Relaxed structures: LaTl on amorphous HfO2

The learned potential PET-MAD made the oxide and the electrode by melting and quenching. DFT then relaxed the atoms toward forces of 0.1 eV/Å.

A periodic stack of oxide and electrode (Hf42La19O84Tl18), relaxed in r2SCAN:
163
Lattice="10.5 0 0 0 10.5 0 0 0 26.0553" pbc="T T T"
O 9.133 2.561 0.099
Hf 4.131 5.354 0.081
O 0.37 9.853 0.1
Hf 5.606 0.114 0.161
O 7.618 9.54 0.669
O 1.526 1.914 0.785
Hf 7.051 6.534 0.786
O 0.267 7.508 1.106
O 5.056 9.13 1.33
O 0.794 4.419 1.468
O 5.828 5.249 1.503
O 3.545 4.059 1.566
O 3.671 6.655 1.712
O 9.393 0.325 2.083
O 6.208 0.875 2.083
O 8.557 5.993 2.075
Hf 0.338 9.197 2.281
O 2.287 9.463 2.257
Hf 0.006 5.953 2.418
Hf 2.104 2.937 2.496
O 6.664 7.566 2.622
Hf 3.884 8.423 2.727
Hf 7.201 9.522 2.657
Hf 4.42 5.182 3.128
O 1.151 7.346 3.433
O 9.093 8.339 3.36
O 3.031 1.391 3.456
O 0.393 2.704 3.457
Hf 5 1.345 3.623
O 5.326 3.307 3.631
Hf 9.444 1.442 3.877
O 2.752 4.369 4.037
Hf 7.864 6.483 4.034
O 5.337 9.693 3.954
O 9.664 5.539 4.237
O 3.921 6.988 4.305
O 0.195 10.216 4.314
O 7.915 0.002 4.38
O 8.26 2.948 4.439
O 6.058 5.608 4.473
Hf 6.545 3.583 5.338
Hf 1.861 7.322 5.269
O 7.547 7.927 5.394
Hf 9.294 9.004 5.421
O 2.554 9.201 5.43
Hf 1.728 0.635 5.521
O 5.798 1.464 5.5
Hf 9.739 4.013 5.708
O 10.34 1.879 5.79
Hf 6.362 9.935 5.889
O 0.984 5.115 5.983
O 2.901 2.177 6.082
Hf 2.77 4.14 6.146
O 7.893 4.981 6.077
Hf 5.04 6.504 6.209
O 0.162 7.824 6.234
O 4.808 4.353 6.351
O 3.076 6.434 6.699
O 5.289 8.421 6.732
O 8.266 9.947 6.916
O 1.282 0.117 7.313
La 4.934 1.97 7.814
La 3.144 9.124 8
La 9.832 1.228 8.157
La 0.736 6.111 8.32
La 7.711 4.506 8.55
La 7.02 8.872 8.888
Tl 2.017 3.377 9.04
Tl 4.927 6.126 9.428
Tl 0.306 9 10.079
Tl 7.094 1.533 10.331
Tl 8.896 6.758 10.711
Tl 4.614 10.038 10.908
Tl 2.005 0.991 11.123
La 4.329 3.416 11.26
Tl 0.259 4.204 11.428
La 2.552 7.065 11.636
La 9.477 0.62 12.309
La 7.518 4.173 12.474
La 6.512 8.005 12.562
Tl 5.815 1.162 13.232
La 9.591 7.073 13.947
Tl 4.654 5.515 13.959
La 1.864 2.954 14.092
Tl 1.323 9.541 14.157
La 4.46 9.001 14.8
Tl 8.962 2.886 14.983
Tl 7.683 9.925 15.001
Tl 2.003 6.332 15.082
Tl 7.01 5.772 15.77
La 6.01 2.402 16.271
La 10.248 0.641 16.761
La 10.367 4.85 17.138
Tl 2.562 2.753 17.176
Tl 3.117 10.239 17.576
La 8.026 8.132 17.737
Tl 0.994 7.958 17.814
La 4.019 5.921 17.895
O 6.11 1.691 18.692
O 8.883 10.457 19.006
Hf 4.633 2.84 19.445
O 0.323 4.74 19.445
O 6.571 8.916 19.415
O 8.139 6.725 19.697
Hf 6.99 0.314 19.83
O 3.351 4.567 19.936
O 5.279 6.608 19.928
Hf 1.623 3.292 20.021
Hf 0.066 10.37 20.178
O 0.245 1.866 20.51
O 3.23 1.933 20.577
Hf 9.773 6.056 20.62
O 2.007 9.861 20.691
O 5.782 3.927 20.777
O 10.273 8.354 20.95
Hf 6.775 7.612 20.963
O 5.453 0.271 21.338
O 7.736 1.497 21.259
O 9.033 4.28 21.354
Hf 4.487 5.5 21.403
Hf 3.527 0.273 21.718
Hf 1.746 8.052 21.685
Hf 7.366 3.391 21.858
O 2.728 6.327 21.918
O 7.554 9.379 21.877
O 10.092 0.155 22.15
O 1.424 3.481 22.097
O 8.384 6.938 22.282
O 0.323 6.171 22.41
O 5.452 7.034 22.54
O 3.483 8.854 22.478
Hf 10.321 2.189 22.61
Hf 9.345 8.794 22.894
O 3.883 4.301 22.976
Hf 7.005 0.499 23.125
O 5.869 2.265 23.222
O 8.383 2.233 23.442
O 7.387 4.613 23.446
Hf 1.863 5.041 23.363
O 0.917 8.636 23.402
O 3.024 1.096 23.477
O 10.236 3.924 23.89
Hf 9.174 5.752 23.853
Hf 4.449 8.032 24.098
Hf 4.161 2.732 24.182
O 8.57 10.154 24.201
O 5.622 9.746 24.298
O 0.571 1.556 24.446
O 9.451 7.627 24.612
O 3.008 6.55 24.714
Hf 7.415 3.352 25.047
O 2.505 3.815 25.029
O 0.629 5.761 25.028
O 2.813 9.074 25.245
Hf 1.039 7.769 25.281
Hf 2.084 0.485 25.38
O 7.042 1.307 25.429
O 5.396 3.821 25.404
O 5.529 6.864 25.474
O 8.159 5.225 25.673
O 3.997 1.245 25.832
Hf 0.499 3.415 25.756
Hf 9.002 0.469 26.027

A periodic stack of oxide and electrode (Hf42La19O84Tl18), relaxed in r2SCAN:
163
Lattice="10.5 0 0 0 10.5 0 0 0 25.9479" pbc="T T T"
O 0.821 0.947 0.243
O 9.375 7.752 0.244
O 6.855 8.552 0.178
O 4.495 1.234 0.305
Hf 7.545 10.436 0.271
O 7.281 1.872 0.693
O 3.883 8.757 0.744
Hf 2.447 7.264 0.769
O 1.004 5.631 0.887
O 9.371 3.341 1.628
O 4.072 6.377 1.617
O 9.063 10.217 1.599
O 5.626 3.538 1.658
O 6.798 6.398 1.69
Hf 5.518 8.085 1.683
O 2.713 0.194 1.931
Hf 10.337 1.459 1.937
O 6.12 10.127 2.024
O 1.423 8.333 2.132
Hf 9.842 8.209 2.237
Hf 4.362 1.294 2.394
O 3.249 2.93 2.596
Hf 7.481 2.976 2.583
Hf 0.128 4.734 2.574
O 9.326 6.276 2.564
Hf 4.269 4.714 2.694
O 0.718 2.804 3.238
O 8.062 8.413 3.182
O 2.223 5.203 3.288
O 0.421 0.202 3.393
O 8.685 1.538 3.442
O 6.148 1.681 3.668
Hf 7.367 6.456 3.71
O 5.657 7.835 3.729
Hf 2.045 9.593 3.746
Hf 7.48 10.329 3.693
O 8.058 4.434 3.833
O 3.726 0.316 4.117
O 5.523 5.216 4.118
O 0.299 7.87 4.213
Hf 2.202 3.36 4.621
O 0.218 4.933 4.732
O 3.042 8.004 4.719
O 4.162 3.018 4.871
Hf 1.7 6.46 5.061
O 6.193 10.034 5.167
O 8.888 10.01 5.173
Hf 10.254 1.065 5.253
O 8.431 6.836 5.465
Hf 4.989 1.156 5.607
Hf 4.881 8.446 5.575
O 1.026 9.837 5.689
O 1.533 1.934 5.795
Hf 8.922 4.56 5.834
O 2.867 4.981 5.846
Hf 9.814 8.381 6.008
O 9.24 2.628 6.139
Hf 4.988 4.549 6.142
O 7.017 4.67 6.412
O 5.196 6.723 6.456
O 3.989 10.126 6.559
O 0.831 7.062 6.727
O 5.286 2.625 6.96
La 2.006 10.481 7.753
La 7.079 6.544 7.995
Tl 6.591 9.93 8.269
La 9.162 2.267 8.566
La 0.435 6.28 8.889
Tl 9.555 9.418 8.896
La 5.099 2.275 9.183
Tl 1.739 3.11 9.708
La 4.23 5.119 10.334
Tl 2.594 8.022 10.445
Tl 7.297 3.561 11.044
Tl 4.344 10.345 11.091
Tl 8.003 6.554 11.332
La 1.026 0.542 11.504
La 7.655 9.784 11.649
La 10.245 4.336 12.235
Tl 5.161 7.588 12.268
Tl 0.171 7.857 12.432
La 2.549 5.458 13.292
La 4.844 2.192 13.412
Tl 8.288 1.829 13.812
La 6.608 5.015 13.996
La 2.963 9.467 14.162
Tl 1.661 2.265 14.267
Tl 5.481 7.708 15.332
La 9.791 7.268 15.49
Tl 9.791 4.025 15.577
Tl 10.211 0.316 15.925
Tl 4.251 4.247 16.206
Tl 2.578 6.964 16.181
La 6.846 10.354 16.363
Tl 3.626 1.181 16.477
La 7.08 2.948 17.441
La 1.458 4.621 18.089
La 6.22 6.4 18.296
Tl 9.335 8.588 18.37
La 2.416 9.227 18.596
O 6.418 10.228 18.721
Hf 3.82 1.891 19.345
O 9.008 2.406 19.362
O 2.018 2.752 19.421
O 5.63 2.69 19.462
Hf 8.089 0.562 19.581
O 4.437 7.922 19.726
O 3.905 0.036 20.015
O 4.88 5.26 19.982
O 1.13 0.192 20.117
O 2.032 5.84 20.075
Hf 8.52 4.348 20.164
O 7.473 6.11 20.22
O 0.019 4.324 20.276
Hf 0.389 2.061 20.41
Hf 5.576 9.528 20.376
Hf 3.659 6.524 20.95
O 9.818 7.479 21.031
Hf 5.45 3.807 21.208
Hf 10.427 9.437 21.202
O 6.777 0.478 21.256
O 9.396 0.791 21.339
O 3.948 2.436 21.534
O 7.457 3.3 21.494
Hf 0.55 5.954 21.524
O 1.899 7.835 21.58
Hf 7.951 7.274 21.819
O 6.188 8.406 22.039
O 9.025 5.337 22.175
O 1.049 2.203 22.272
O 3.84 4.786 22.279
O 8.774 9.211 22.566
O 6.291 5.245 22.714
Hf 7.863 0.838 22.93
O 1.443 4.824 22.912
O 4.121 7.249 22.902
Hf 2.712 3.078 23.054
O 0.736 9.755 23.201
O 9.128 2.405 23.535
Hf 7.929 4.095 23.496
O 0.357 7.05 23.626
Hf 2.311 8.149 23.561
O 6.587 2.404 23.789
Hf 4.709 5.496 24.018
O 7.901 7.438 23.963
Hf 5.636 8.607 23.988
O 2.486 1.327 24.222
Hf 0.376 1.456 24.212
O 3.812 9.456 24.171
Hf 9.755 8.63 24.327
O 6.63 10.346 24.282
O 4.045 3.678 24.666
O 9.135 0.117 24.781
O 0.919 3.306 24.826
Hf 0.638 5.229 24.823
O 2.651 6.391 24.842
O 9.101 5.147 24.949
O 5.543 6.925 25.131
O 6.612 4.628 25.18
O 1.54 8.765 25.429
Hf 5.68 2.776 25.561
Hf 7.623 6.474 25.75
Hf 2.794 0.025 25.816

A periodic stack of oxide and electrode (Hf42La19O84Tl18), relaxed in r2SCAN:
163
Lattice="10.5 0 0 0 10.5 0 0 0 25.37" pbc="T T T"
O 1.766 1.086 0.178
O 7.021 1.084 0.209
Hf 1.083 4.529 0.328
O 2.144 6.47 0.941
Hf 0.731 8.022 0.92
Hf 6.424 9.606 0.98
O 10.087 5.85 1.093
O 5.023 2.928 1.215
O 7.405 5.658 1.161
O 4.601 0.252 1.296
O 8.088 3.102 1.257
O 4.684 6.476 1.263
O 2.525 9.174 1.367
O 10.28 9.758 1.485
Hf 0.32 1.182 1.636
O 2.654 4.13 1.597
O 0.092 3.246 1.683
O 8.099 8.192 1.852
Hf 6.614 1.902 2.104
Hf 8.885 4.657 2.248
Hf 6.37 6.968 2.385
O 7.549 0.146 2.57
Hf 3.485 2.622 2.664
Hf 3.374 5.893 2.71
O 5.502 8.804 2.685
O 2.131 0.944 2.764
Hf 3.691 9.72 2.922
O 0.246 7.898 3.01
Hf 9.13 9.388 3.173
O 5.029 1.39 3.442
O 4.386 4.214 3.482
O 3.018 7.882 3.546
O 10.121 0.79 3.591
O 7.205 3.096 3.749
O 7.634 5.824 3.662
O 1.815 5.657 3.952
O 5.136 6.425 4.113
O 9.616 4.412 4.241
O 2.202 2.923 4.291
Hf 1.33 7.658 4.713
Hf 1.409 1.008 4.825
Hf 5.89 4.497 4.817
O 3.415 0.036 4.851
O 8.777 8.258 4.876
Hf 0.978 4.298 5.125
Hf 5.397 0.744 5.368
O 7.44 0.792 5.427
Hf 8.478 2.555 5.401
Hf 8.663 6.198 5.373
O 1.045 9.56 5.357
O 10.476 2.417 5.749
O 5.151 2.755 5.728
O 0.19 6.266 5.848
O 5.502 9.222 5.908
O 7.66 4.37 6.037
Hf 4.891 7.288 6.022
O 2.866 7.491 6.235
O 6.99 6.897 6.353
O 4.855 5.15 6.51
O 2.289 1.579 6.71
O 1.996 4.201 6.884
La 7.796 9.247 6.901
Hf 3.768 3.072 7.185
La 2.883 9.8 7.275
La 2.025 6.189 8.191
La 0.565 2.325 8.27
La 6.617 5.353 8.348
Tl 7.947 2.159 8.461
Tl 5.311 0.917 8.734
Tl 4.952 7.994 9.213
Tl 0.065 9.628 9.189
Tl 9.371 6.617 9.665
Tl 3.709 4.007 10.164
La 7.41 9.382 10.614
Tl 2.196 7.954 10.795
La 3.024 0.651 11.001
Tl 9.564 1.322 11.225
La 6.652 2.912 11.273
La 0.713 4.451 11.512
La 4.666 6.613 12.287
La 0.056 8.791 13.001
Tl 5.612 0.374 13.228
La 8.794 5.611 13.189
Tl 1.047 1.527 13.354
Tl 7.223 8.302 13.729
Tl 3.213 9.237 13.89
La 3.901 3.165 14.017
Tl 1.669 6.007 14.147
La 8.259 1.75 14.563
Tl 6.408 4.98 15.342
Tl 0.469 3.57 15.476
Tl 9.294 9.328 15.962
La 1.713 0.609 16.395
Tl 2.309 7.878 16.516
Tl 5.336 1.191 16.57
La 5.962 8.247 16.772
La 3.411 4.614 16.854
La 9.525 6.228 16.954
La 8.547 0.619 18.433
O 1.014 0.405 18.65
O 7.609 6.608 18.782
O 4.577 7.747 18.777
O 4.729 4.28 18.886
O 9.776 4.755 18.924
O 0.545 6.987 18.87
O 1.737 3.386 18.977
O 6.727 9.46 19.128
Hf 0.906 8.895 19.196
Hf 5.338 2.447 19.251
O 7.372 2.947 19.29
Hf 1.234 5.253 19.561
O 9.471 9.212 19.684
Hf 8.032 4.88 19.802
Hf 4.767 9.449 19.84
Hf 4.609 6.051 19.91
Hf 1.359 1.849 20.04
O 3.565 1.389 20.116
Hf 7.85 8.121 20.222
O 9.848 1.764 20.365
O 2.559 9.143 20.419
O 6.141 5.165 20.941
O 2.97 5.623 20.93
O 5.795 7.802 20.972
O 5.958 1.889 21.147
Hf 8.011 2.009 21.214
O 8.525 6.37 21.278
O 0.632 4.835 21.487
O 8.311 3.875 21.716
O 5.005 10.086 21.809
O 0.505 7.791 21.925
O 1.845 2.437 21.999
Hf 4.122 1.463 22.122
O 7.878 9.002 22.122
Hf 2.097 8.861 22.446
O 4.242 3.45 22.501
Hf 2.454 4.474 22.615
Hf 10.177 6.162 22.627
Hf 6.989 5.146 22.771
O 3.787 7.773 22.844
O 0.338 10.409 22.77
Hf 5.871 8.596 22.923
O 8.217 1.168 23.005
O 2.739 0.194 23.125
Hf 9.109 9.816 23.585
Hf 0.928 1.676 23.783
O 6.339 6.785 23.78
O 1.224 5.657 23.889
O 8.646 5.679 23.876
O 6.59 3.627 24.06
O 3.888 5.291 24.128
O 4.505 1.446 24.211
O 10.217 3.256 24.313
O 2.331 3.285 24.413
O 2.04 8.496 24.531
O 7.389 9.107 24.57
Hf 8.25 2.402 24.698
Hf 4.581 3.379 24.661
O 9.819 8.106 24.676
O 4.842 8.908 24.835
Hf 3.661 7.102 24.893
O 9.738 0.903 25.024
Hf 3.338 10.329 25.13
Hf 7.977 7.129 25.253

A periodic stack of oxide and electrode (Hf42La19O84Tl18), relaxed in r2SCAN:
163
Lattice="10.5 0 0 0 10.5 0 0 0 25.5074" pbc="T T T"
O 8.988 8.19 0.043
O 4.867 0.12 0.051
Hf 5.725 4.172 0.062
Hf 3.286 1.513 0.322
Hf 3.507 6.901 0.356
Hf 7.409 6.91 0.548
O 1.402 0.816 0.831
O 7.237 10.108 1.008
O 9.331 5.922 1.075
O 5.499 7.575 1.064
O 9.209 2.718 1.158
O 1.774 6.131 1.235
O 4.262 5.24 1.326
O 3.231 8.655 1.373
O 0.576 9.025 1.49
Hf 7.379 1.734 1.714
O 6.973 5.16 1.653
Hf 5.239 9.544 1.74
O 2.878 2.84 1.831
O 5.601 2.927 1.791
Hf 9.118 9.274 1.907
O 3.639 0.488 2.25
Hf 9.049 4.445 2.375
Hf 2.527 4.669 2.528
O 7.824 7.801 2.472
Hf 2.025 9.83 2.654
O 8.796 0.509 2.861
O 0.472 3.976 2.943
O 6.034 0.743 3.074
Hf 5.442 4.983 3.128
O 7.78 3.07 3.236
Hf 4.274 2.276 3.352
O 5.065 8.901 3.654
O 3.579 5.88 3.871
O 9.803 8.75 3.857
O 1.273 0.732 4.001
O 8.804 5.414 4.174
O 2.343 8.587 4.261
Hf 0.746 2.605 4.379
O 2.69 3.361 4.41
Hf 7.967 7.304 4.424
O 5.593 3.536 4.507
O 6.08 6.554 4.529
Hf 8.973 0.108 4.865
Hf 4.242 7.508 4.934
O 4.123 1.038 5.019
O 9.416 2.122 5.042
Hf 5.699 10.316 5.009
O 7.493 9.16 5.125
Hf 7.421 2.991 5.277
O 1.106 6.035 5.261
Hf 0.656 8.027 5.354
O 7.218 1.066 5.656
Hf 2.658 4.798 5.955
O 9.344 7.212 6.062
O 10.359 9.95 6.136
O 0.797 3.62 6.192
O 4.526 9.135 6.221
Hf 9.916 5.233 6.345
La 2.584 0.068 6.508
O 3.71 6.402 6.528
O 8.219 4.183 6.637
O 1.645 8.383 7.032
Tl 4.498 3.008 7.818
La 9.78 9.087 8.29
La 1.264 3.11 8.713
La 2.979 7.2 8.67
La 7.55 4.019 8.982
Tl 10.261 5.972 9.108
Tl 6.952 7.506 9.339
La 5.411 0.432 9.561
Tl 1.712 0.156 9.898
Tl 8.801 1.045 10.275
Tl 5.008 5.179 10.426
Tl 2.098 5.285 11.343
Tl 9.831 3.772 11.433
La 3.727 2.319 11.515
La 10.372 7.875 11.617
Tl 3.533 9.14 11.725
La 6.789 9.742 12.149
Tl 7.547 6.073 12.228
La 0.511 1.056 13.134
La 7.214 2.979 13.32
La 4.322 6.481 13.551
La 0.612 4.963 14.188
Tl 1.637 8.533 14.232
La 8.853 8.2 14.361
Tl 3.538 3.262 14.55
La 4.311 0.039 14.737
Tl 7.572 0.56 15.443
Tl 7.513 5.374 15.504
Tl 5.955 8.104 15.988
Tl 2.779 5.238 16.735
Tl 10.22 6.25 16.897
Tl 2.368 1.691 17.005
La 9.449 2.942 16.959
La 2.496 8.412 17.258
La 5.609 3.54 17.561
La 8.741 8.969 17.851
O 9.479 0.991 18.253
O 0.637 8.886 18.847
O 7.91 3.306 19.029
Hf 0.689 0.435 19.19
O 5.667 1.827 19.279
Hf 7.624 1.219 19.358
O 5.862 5.222 19.386
O 3.886 7.889 19.386
O 1.857 5.701 19.712
Hf 3.962 5.869 19.74
Hf 0.228 6.962 19.78
O 6.471 9.687 19.777
O 3.474 3.808 19.93
O 8.641 7.307 19.863
O 3.131 0.468 20.098
Hf 7.791 5.135 20.177
O 8.909 10.104 20.171
Hf 1.402 3.768 20.348
Hf 4.513 9.456 20.427
O 0.11 2.162 20.604
O 9.929 5.049 20.557
Hf 4.404 2.218 20.76
Hf 7.645 8.612 21.11
O 0.802 10.281 21.135
O 7.732 1.486 21.363
O 0.893 7.518 21.514
O 7.009 6.592 21.587
O 3.932 6.202 21.803
Hf 9.655 0.756 21.857
O 2.646 2.451 21.952
O 7.884 4.16 21.976
O 5.699 8.662 22.01
O 4.554 0.569 22.093
O 3.153 9.028 22.05
Hf 2.315 0.439 22.212
O 5.359 3.187 22.209
O 1.283 4.434 22.255
Hf 9.772 4.57 22.713
Hf 2.359 7.256 22.725
O 8.743 9.472 22.654
Hf 7.042 2.462 23.02
Hf 5.718 6.661 23.143
O 9.24 2.379 23.33
O 9.735 6.346 23.44
O 0.557 0.644 23.461
Hf 3.017 3.933 23.524
O 6.644 0.483 23.653
Hf 4.846 9.786 23.664
O 4.095 7.814 24.08
O 4.593 5.223 24.154
O 2.204 5.73 24.243
O 2.835 10.485 24.211
O 6.621 8.231 24.323
O 1.337 7.995 24.452
Hf 7.955 9.725 24.491
O 6.935 5.641 24.556
O 1.888 2.739 24.692
O 4.341 2.848 24.75
O 10.358 4.274 24.72
Hf 10.408 2.277 25.066
O 7.06 2.729 25.099
Hf 0.924 9.845 25.052
Hf 0.248 6.259 25.174
O 9.531 0.217 25.416

A periodic stack of oxide and electrode (Hf42La19O84Tl18), relaxed in r2SCAN:
163
Lattice="10.5 0 0 0 10.5 0 0 0 25.3907" pbc="T T T"
Hf 0.889 1.361 0.139
Hf 4.131 10.116 0.085
Hf 2.006 4.605 0.292
Hf 9.809 8.482 0.284
Hf 7.556 1.245 0.665
O 5.718 2.27 0.767
O 7.55 5.164 0.805
O 0.754 9.982 0.846
O 9.523 1.919 0.926
O 8.565 9.952 1.066
O 10.372 4.773 1.166
O 8.442 7.429 1.354
O 1.451 2.659 1.588
O 0.548 7.551 1.586
O 6.062 10.278 1.593
O 6.128 7.403 1.835
O 5.376 4.638 1.88
O 2.261 5.487 2.019
O 3.479 9.279 1.968
Hf 7.51 8.879 2.435
O 3.831 1.409 2.503
Hf 9.682 3.215 2.519
Hf 1.591 9.049 2.517
O 7.586 2.513 2.651
Hf 5.38 2.839 2.732
Hf 6.972 5.734 2.708
Hf 0.601 5.956 2.984
O 8.947 5.012 3.286
O 1.272 0.308 3.444
Hf 4.776 10.286 3.376
Hf 2.262 2.335 3.455
O 0.865 3.89 3.737
O 9.12 9.413 3.819
O 1.212 7.751 4.038
O 9.576 2.009 4.125
O 3.877 3.426 4.086
O 6.335 9.256 4.071
O 5.79 1.374 4.181
O 6.483 4.337 4.23
O 7.646 7.078 4.179
Hf 10.249 0.271 4.83
Hf 7.544 2.23 4.884
O 4.726 6.544 5.057
O 3.805 9.852 5.078
O 0.13 5.757 5.162
O 1.738 1.992 5.394
Hf 8.512 5.619 5.462
Hf 7.738 8.915 5.513
Hf 4.885 4.681 5.585
O 8.212 0.463 5.711
O 8.596 3.627 5.916
Hf 1.039 3.907 6.011
Hf 4.289 8.167 6.122
Hf 0.614 7.55 6.19
O 2.937 4.396 6.331
O 5.947 2.821 6.357
O 8.93 7.515 6.361
O 0.256 9.583 6.362
O 2.513 7.338 6.587
La 3.829 1.569 6.681
O 6.233 8.449 6.692
La 7.464 3.393 8.108
Tl 10.083 5.503 8.463
La 2.869 5.802 8.486
La 7.098 7.153 8.508
Tl 0.985 2.753 8.72
La 10.485 10.314 8.75
Tl 3.48 9.624 8.885
Tl 6.632 0.112 9.219
Tl 5.323 4.753 10.22
La 0.874 7.718 10.543
La 3.415 2.062 11.047
Tl 8.255 8.679 11.124
Tl 6.968 2.439 11.335
La 10.351 3.964 11.462
La 4.853 8.495 11.621
Tl 2.967 5.635 12.007
Tl 1.299 10.398 12.091
La 8.921 0.978 13.335
La 6.451 5 13.342
La 9.873 7.613 13.765
Tl 5.369 1.22 13.853
Tl 7.003 8.911 14.032
Tl 1.76 2.378 14.108
Tl 9.584 4.219 14.645
La 3.135 9.408 14.724
La 2.316 5.4 15.094
Tl 0.392 0.304 15.93
Tl 7.321 2.322 16.038
Tl 5.454 7.594 16.125
Tl 5.401 4.632 16.389
Tl 0.714 7.875 16.561
La 3.784 1.962 16.976
La 8.377 5.973 17.13
La 7.985 9.76 17.158
La 10.463 2.966 17.708
La 3.379 6.206 18.381
Hf 1.505 10.329 18.665
O 1.808 1.877 18.841
O 8.517 4.163 18.868
O 8.244 7.748 18.905
O 3.747 10.488 19.046
Hf 6.53 3.693 19.122
O 4.637 2.716 19.303
O 1.884 8.188 19.32
O 9.88 10.169 19.274
O 10.27 5.932 19.389
Hf 10.301 7.876 19.407
O 6.675 9.777 19.445
O 7.187 1.706 19.463
O 4.738 7.727 19.523
O 5.992 5.53 20.017
Hf 5.325 0.837 20.15
Hf 6.655 7.805 20.214
Hf 2.724 2.943 20.268
O 2.669 4.968 20.258
Hf 8.331 0.267 20.432
Hf 3.447 8.935 20.415
O 0.361 3.324 20.631
Hf 9.318 4.752 20.725
O 1.909 10.307 21.005
O 7.314 3.735 21.246
O 8.056 6.369 21.358
O 0.014 8.44 21.382
O 3.939 1.782 21.509
O 4.961 9.66 21.528
O 7.884 9.032 21.59
O 6.681 0.889 21.781
O 9.214 1.409 21.863
O 2.659 7.687 22.035
Hf 6.12 5.314 22.061
Hf 2.103 5.548 22.128
O 0.108 5.861 22.09
O 2.255 3.397 22.424
O 5.804 7.411 22.358
Hf 0.318 2.546 22.537
O 4.158 5.501 22.482
Hf 9.236 7.503 22.655
Hf 1.428 9.412 22.71
Hf 7.573 2.373 22.869
O 9.223 3.772 22.864
Hf 6.442 9.674 23.072
O 5.641 3.29 23.268
O 0.906 0.843 23.483
Hf 3.885 2.241 23.512
Hf 4.042 7.254 23.691
O 7.217 5.418 23.839
O 10.407 8.832 23.812
O 4.988 0.567 23.897
O 7.568 0.621 24.138
O 7.879 8.368 24.086
O 2.269 6.007 24.217
O 2.911 9.014 24.239
O 0.586 3.353 24.515
O 9.56 6.532 24.512
O 5.409 8.624 24.672
O 7.732 3.05 24.847
Hf 9.166 4.628 24.833
O 3.689 3.71 25.019
O 5.061 6.101 24.997
O 2.9 1.178 25.114
Hf 5.827 4.16 25.264
Hf 6.879 7.054 25.255
